Relaxed structures from a DFT study of HCl adsorbed on Si-terminated tetragonal WSi2(112)

They can include metastable forms and reference structures, such as a clean host or a free molecule. Learned potentials proposed many of the starting structures, and made any amorphous part.

A slab (ClHSi60W24), relaxed in rev-vdW-DF2 with the first 48 atoms held:
86
Lattice="12.8777 0 0 -3.2607 9.6582 0 0 0 25" pbc="T T F"
Si 3.079 3.092 6
Si 9.518 3.092 6
Si -0.154 6.311 6
Si 6.285 6.311 6
Si 3.051 9.531 6
Si 9.49 9.531 6
Si 5.51 2.3 6.67
Si 11.949 2.3 6.67
Si 2.276 5.519 6.67
Si 8.715 5.519 6.67
Si -0.957 8.739 6.67
Si 5.482 8.739 6.67
W 1.479 1.485 7.322
W 7.918 1.485 7.322
W 4.685 4.705 7.322
W 11.124 4.705 7.322
W 1.451 7.924 7.322
W 7.89 7.924 7.322
Si 3.887 0.671 7.973
Si 10.326 0.671 7.973
Si 0.654 3.89 7.973
Si 7.093 3.89 7.973
Si 3.86 7.109 7.973
Si 10.299 7.109 7.973
Si 3.085 3.098 8.643
Si 9.524 3.098 8.643
Si -0.148 6.317 8.643
Si 6.29 6.317 8.643
Si 3.057 9.537 8.643
Si 9.496 9.537 8.643
W 5.493 2.283 9.294
W 11.932 2.283 9.294
W 2.26 5.503 9.294
W 8.699 5.503 9.294
W -0.973 8.722 9.294
W 5.465 8.722 9.294
Si 1.462 1.468 9.946
Si 7.901 1.468 9.946
Si 4.668 4.688 9.946
Si 11.107 4.688 9.946
Si 1.435 7.907 9.946
Si 7.874 7.907 9.946
Si 3.893 0.676 10.616
Si 10.332 0.676 10.616
Si 0.66 3.896 10.616
Si 7.099 3.896 10.616
Si 3.866 7.115 10.616
Si 10.304 7.115 10.616
W 3.077 3.09 11.271
W 9.516 3.089 11.27
W -0.156 6.309 11.271
W 6.283 6.31 11.27
W 3.05 9.528 11.27
W 9.488 9.529 11.271
Si 5.504 2.3 11.88
Si 11.944 2.298 11.881
Si 2.271 5.519 11.88
Si 8.71 5.519 11.881
Si -0.962 8.739 11.881
Si 5.476 8.739 11.883
Si 1.465 1.456 12.764
Si 7.906 1.454 12.762
Si 4.67 4.674 12.762
Si 11.111 4.675 12.759
Si 1.438 7.894 12.763
Si 7.877 7.894 12.761
W 3.918 0.704 13.177
W 10.357 0.705 13.176
W 0.684 3.924 13.177
W 7.124 3.925 13.175
W 3.89 7.143 13.178
W 10.328 7.142 13.178
Si 3.088 3.05 13.888
Si 9.526 3.051 13.886
Si -0.146 6.27 13.887
Si 6.295 6.264 13.885
Si 3.063 9.486 13.886
Si 9.5 9.492 13.888
Si -0.738 2.221 14.386
Si 5.725 2.206 14.382
Si 2.476 5.434 14.384
Si 8.925 5.424 14.386
Si 5.702 8.627 14.388
Si -0.756 8.654 14.385
H 9.009 0.835 16.191
Cl 8.634 1.649 17.152

A slab (ClHSi60W24), relaxed in rev-vdW-DF2 with the first 48 atoms held:
86
Lattice="12.8777 0 0 -3.2607 9.6582 0 0 0 25" pbc="T T F"
Si 3.079 3.092 6
Si 9.518 3.092 6
Si -0.154 6.311 6
Si 6.285 6.311 6
Si 3.051 9.531 6
Si 9.49 9.531 6
Si 5.51 2.3 6.67
Si 11.949 2.3 6.67
Si 2.276 5.519 6.67
Si 8.715 5.519 6.67
Si -0.957 8.739 6.67
Si 5.482 8.739 6.67
W 1.479 1.485 7.322
W 7.918 1.485 7.322
W 4.685 4.705 7.322
W 11.124 4.705 7.322
W 1.451 7.924 7.322
W 7.89 7.924 7.322
Si 3.887 0.671 7.973
Si 10.326 0.671 7.973
Si 0.654 3.89 7.973
Si 7.093 3.89 7.973
Si 3.86 7.109 7.973
Si 10.299 7.109 7.973
Si 3.085 3.098 8.643
Si 9.524 3.098 8.643
Si -0.148 6.317 8.643
Si 6.29 6.317 8.643
Si 3.057 9.537 8.643
Si 9.496 9.537 8.643
W 5.493 2.283 9.294
W 11.932 2.283 9.294
W 2.26 5.503 9.294
W 8.699 5.503 9.294
W -0.973 8.722 9.294
W 5.465 8.722 9.294
Si 1.462 1.468 9.946
Si 7.901 1.468 9.946
Si 4.668 4.688 9.946
Si 11.107 4.688 9.946
Si 1.435 7.907 9.946
Si 7.874 7.907 9.946
Si 3.893 0.676 10.616
Si 10.332 0.676 10.616
Si 0.66 3.896 10.616
Si 7.099 3.896 10.616
Si 3.866 7.115 10.616
Si 10.304 7.115 10.616
W 3.077 3.09 11.271
W 9.516 3.089 11.27
W -0.156 6.308 11.269
W 6.282 6.309 11.271
W 3.049 9.528 11.271
W 9.488 9.529 11.27
Si 5.504 2.3 11.881
Si 11.942 2.301 11.883
Si 2.271 5.517 11.881
Si 8.71 5.519 11.879
Si -0.962 8.738 11.881
Si 5.477 8.738 11.88
Si 1.466 1.455 12.76
Si 7.904 1.455 12.763
Si 4.671 4.675 12.764
Si 11.111 4.673 12.763
Si 1.439 7.894 12.759
Si 7.875 7.893 12.762
W 3.917 0.703 13.178
W 10.357 0.704 13.178
W 0.684 3.924 13.177
W 7.124 3.923 13.177
W 3.889 7.143 13.177
W 10.33 7.144 13.175
Si 9.529 3.047 13.886
Si 3.088 3.052 13.888
Si -0.146 6.27 13.885
Si 6.293 6.269 13.888
Si 3.06 9.489 13.888
Si 9.501 9.482 13.884
Si -0.708 2.185 14.386
Si 5.71 2.215 14.385
Si 2.469 5.44 14.386
Si 8.929 5.426 14.382
Si -0.747 8.643 14.386
Si 5.682 8.653 14.383
H -0.645 4.061 16.172
Cl -1.026 4.863 17.141

A slab (ClHSi60W24), relaxed in rev-vdW-DF2 with the first 48 atoms held:
86
Lattice="12.8777 0 0 -3.2607 9.6582 0 0 0 25" pbc="T T F"
Si 3.079 3.092 6
Si 9.518 3.092 6
Si -0.154 6.311 6
Si 6.285 6.311 6
Si 3.051 9.531 6
Si 9.49 9.531 6
Si 5.51 2.3 6.67
Si 11.949 2.3 6.67
Si 2.276 5.519 6.67
Si 8.715 5.519 6.67
Si -0.957 8.739 6.67
Si 5.482 8.739 6.67
W 1.479 1.485 7.322
W 7.918 1.485 7.322
W 4.685 4.705 7.322
W 11.124 4.705 7.322
W 1.451 7.924 7.322
W 7.89 7.924 7.322
Si 3.887 0.671 7.973
Si 10.326 0.671 7.973
Si 0.654 3.89 7.973
Si 7.093 3.89 7.973
Si 3.86 7.109 7.973
Si 10.299 7.109 7.973
Si 3.085 3.098 8.643
Si 9.524 3.098 8.643
Si -0.148 6.317 8.643
Si 6.29 6.317 8.643
Si 3.057 9.537 8.643
Si 9.496 9.537 8.643
W 5.493 2.283 9.294
W 11.932 2.283 9.294
W 2.26 5.503 9.294
W 8.699 5.503 9.294
W -0.973 8.722 9.294
W 5.465 8.722 9.294
Si 1.462 1.468 9.946
Si 7.901 1.468 9.946
Si 4.668 4.688 9.946
Si 11.107 4.688 9.946
Si 1.435 7.907 9.946
Si 7.874 7.907 9.946
Si 3.893 0.676 10.616
Si 10.332 0.676 10.616
Si 0.66 3.896 10.616
Si 7.099 3.896 10.616
Si 3.866 7.115 10.616
Si 10.304 7.115 10.616
W 3.077 3.09 11.27
W 9.516 3.09 11.27
W -0.156 6.309 11.27
W 6.282 6.309 11.268
W 3.05 9.529 11.27
W 9.489 9.529 11.268
Si 5.505 2.299 11.881
Si 11.941 2.3 11.881
Si 2.271 5.519 11.88
Si 8.71 5.519 11.88
Si -0.961 8.737 11.88
Si 5.48 8.736 11.884
Si 1.465 1.458 12.758
Si 7.903 1.458 12.765
Si 4.671 4.678 12.766
Si 11.108 4.676 12.769
Si 1.436 7.896 12.767
Si 7.872 7.897 12.77
W 3.916 0.703 13.178
W 10.356 0.702 13.175
W 0.685 3.923 13.177
W 7.122 3.923 13.176
W 3.889 7.143 13.177
W 10.329 7.142 13.174
Si 3.086 3.057 13.886
Si 9.527 3.057 13.887
Si -0.146 6.277 13.886
Si 6.294 6.283 13.885
Si 3.059 9.5 13.884
Si 9.5 9.49 13.886
Si -0.733 2.215 14.384
Si 5.678 2.241 14.388
Si 2.456 5.45 14.386
Si 8.889 5.457 14.387
Si -0.786 8.673 14.388
Si 5.631 8.685 14.398
H 7.338 9.04 16.261
Cl 8.24 8.831 17.195

A slab (ClHSi60W24), relaxed in rev-vdW-DF2 with the first 48 atoms held:
86
Lattice="12.8777 0 0 -3.2607 9.6582 0 0 0 25" pbc="T T F"
Si 3.079 3.092 6
Si 9.518 3.092 6
Si -0.154 6.311 6
Si 6.285 6.311 6
Si 3.051 9.531 6
Si 9.49 9.531 6
Si 5.51 2.3 6.67
Si 11.949 2.3 6.67
Si 2.276 5.519 6.67
Si 8.715 5.519 6.67
Si -0.957 8.739 6.67
Si 5.482 8.739 6.67
W 1.479 1.485 7.322
W 7.918 1.485 7.322
W 4.685 4.705 7.322
W 11.124 4.705 7.322
W 1.451 7.924 7.322
W 7.89 7.924 7.322
Si 3.887 0.671 7.973
Si 10.326 0.671 7.973
Si 0.654 3.89 7.973
Si 7.093 3.89 7.973
Si 3.86 7.109 7.973
Si 10.299 7.109 7.973
Si 3.085 3.098 8.643
Si 9.524 3.098 8.643
Si -0.148 6.317 8.643
Si 6.29 6.317 8.643
Si 3.057 9.537 8.643
Si 9.496 9.537 8.643
W 5.493 2.283 9.294
W 11.932 2.283 9.294
W 2.26 5.503 9.294
W 8.699 5.503 9.294
W -0.973 8.722 9.294
W 5.465 8.722 9.294
Si 1.462 1.468 9.946
Si 7.901 1.468 9.946
Si 4.668 4.688 9.946
Si 11.107 4.688 9.946
Si 1.435 7.907 9.946
Si 7.874 7.907 9.946
Si 3.893 0.676 10.616
Si 10.332 0.676 10.616
Si 0.66 3.896 10.616
Si 7.099 3.896 10.616
Si 3.866 7.115 10.616
Si 10.304 7.115 10.616
W 3.077 3.09 11.271
W 9.516 3.089 11.27
W -0.156 6.308 11.27
W 6.282 6.309 11.271
W 3.049 9.528 11.271
W 9.488 9.529 11.27
Si 5.504 2.3 11.881
Si 11.942 2.301 11.882
Si 2.272 5.517 11.881
Si 8.71 5.519 11.879
Si -0.962 8.738 11.881
Si 5.477 8.738 11.88
Si 1.466 1.455 12.76
Si 7.904 1.455 12.763
Si 4.671 4.675 12.764
Si 11.111 4.673 12.763
Si 1.439 7.894 12.758
Si 7.876 7.892 12.762
W 3.917 0.703 13.178
W 10.357 0.704 13.178
W 0.684 3.924 13.177
W 7.124 3.923 13.177
W 3.889 7.143 13.177
W 10.33 7.144 13.175
Si 9.529 3.047 13.887
Si 3.089 3.052 13.888
Si -0.145 6.27 13.886
Si 6.294 6.269 13.888
Si 3.06 9.489 13.888
Si 9.501 9.482 13.885
Si -0.706 2.184 14.385
Si 5.712 2.214 14.384
Si 2.471 5.439 14.386
Si 8.93 5.426 14.382
Si -0.745 8.642 14.386
Si 5.683 8.652 14.383
H -0.599 4.071 16.174
Cl -0.955 4.869 17.156

A slab (ClHSi60W24), relaxed in rev-vdW-DF2 with the first 48 atoms held:
86
Lattice="12.8777 0 0 -3.2607 9.6582 0 0 0 25" pbc="T T F"
Si 3.079 3.092 6
Si 9.518 3.092 6
Si -0.154 6.311 6
Si 6.285 6.311 6
Si 3.051 9.531 6
Si 9.49 9.531 6
Si 5.51 2.3 6.67
Si 11.949 2.3 6.67
Si 2.276 5.519 6.67
Si 8.715 5.519 6.67
Si -0.957 8.739 6.67
Si 5.482 8.739 6.67
W 1.479 1.485 7.322
W 7.918 1.485 7.322
W 4.685 4.705 7.322
W 11.124 4.705 7.322
W 1.451 7.924 7.322
W 7.89 7.924 7.322
Si 3.887 0.671 7.973
Si 10.326 0.671 7.973
Si 0.654 3.89 7.973
Si 7.093 3.89 7.973
Si 3.86 7.109 7.973
Si 10.299 7.109 7.973
Si 3.085 3.098 8.643
Si 9.524 3.098 8.643
Si -0.148 6.317 8.643
Si 6.29 6.317 8.643
Si 3.057 9.537 8.643
Si 9.496 9.537 8.643
W 5.493 2.283 9.294
W 11.932 2.283 9.294
W 2.26 5.503 9.294
W 8.699 5.503 9.294
W -0.973 8.722 9.294
W 5.465 8.722 9.294
Si 1.462 1.468 9.946
Si 7.901 1.468 9.946
Si 4.668 4.688 9.946
Si 11.107 4.688 9.946
Si 1.435 7.907 9.946
Si 7.874 7.907 9.946
Si 3.893 0.676 10.616
Si 10.332 0.676 10.616
Si 0.66 3.896 10.616
Si 7.099 3.896 10.616
Si 3.866 7.115 10.616
Si 10.304 7.115 10.616
W 3.077 3.089 11.27
W 9.516 3.09 11.271
W -0.156 6.309 11.271
W 6.283 6.308 11.269
W 3.05 9.529 11.27
W 9.488 9.528 11.271
Si 5.503 2.301 11.882
Si 11.943 2.3 11.881
Si 2.271 5.519 11.88
Si 8.71 5.517 11.881
Si -0.962 8.738 11.88
Si 5.477 8.738 11.881
Si 1.465 1.455 12.763
Si 7.905 1.455 12.76
Si 4.672 4.673 12.763
Si 11.11 4.675 12.764
Si 1.437 7.892 12.762
Si 7.878 7.894 12.759
W 3.918 0.704 13.178
W 10.356 0.703 13.178
W 0.685 3.923 13.177
W 7.123 3.924 13.177
W 3.891 7.144 13.175
W 10.328 7.143 13.177
Si 3.09 3.047 13.887
Si 9.528 3.052 13.888
Si -0.145 6.269 13.888
Si 6.293 6.27 13.886
Si 3.062 9.481 13.884
Si 9.498 9.489 13.888
Si -0.729 2.215 14.385
Si 5.733 2.183 14.385
Si 2.491 5.426 14.382
Si 8.908 5.44 14.386
Si 5.693 8.642 14.386
Si -0.757 8.653 14.383
H 5.805 4.059 16.167
Cl 5.424 4.86 17.137
